Cu3CSe (Pmmm)

The formula and the starting structure were drawn at random, so another structure may well be more stable.

How was it computed?
The geometry is from PBE (VASP, 520 eV cutoff) under symmetry constraints. Values from the machine-learned potential SevenNet-l3i5 follow a separate relaxation.

Computing times, on virtual CPUs of a shared server
Method | k-points | One run
PBE (VASP) | 13×10×6 | 5 min on 1 CPU
SevenNet-l3i5 | n/a | under 1 s on 1 CPU
One run is the wall time to compute the 5-atom cell from scratch, at fixed geometry with those k-points, plus any analysis of its bands, orbitals and charges, which differs between methods.

A machine-learned potential finds that this structure, once disturbed, distorts and gains at least 20 meV per atom. The density of states is a broadened average over interpolated bands, and can be 20% or more from the value at the Fermi level itself. The formation energy's elemental references include diamond-cubic C.

What does the calculation predict?
Property | PBE | SevenNet-l3i5
Formation energy (eV/atom) | 0.520 | 0.477
Volume per atom (Å³) | 13.94 | 14.03
Bulk modulus (GPa) | n/a | 91
Density of states at E_F (states/eV per atom) | 0.76 | n/a

It has no band gap in PBE.

What is known of its stability?
At 0 K, SevenNet-l3i5 finds it unstable, with imaginary vibration at the zone centre (down to 82i cm⁻¹). In PBE it is unstable against its elements.

Where are the atoms?
The crystal is orthorhombic (Pmmm). Its primitive cell in fractional coordinates:
a, b, c = 2.79, 3.831, 6.519 Å; α, β, γ = 90°, 90°, 90°
C 0 0 0.5
Cu 0 0.5 0.5
Cu 0.5 0 0.2793
Cu 0.5 0 0.7207
Se 0.5 0.5 0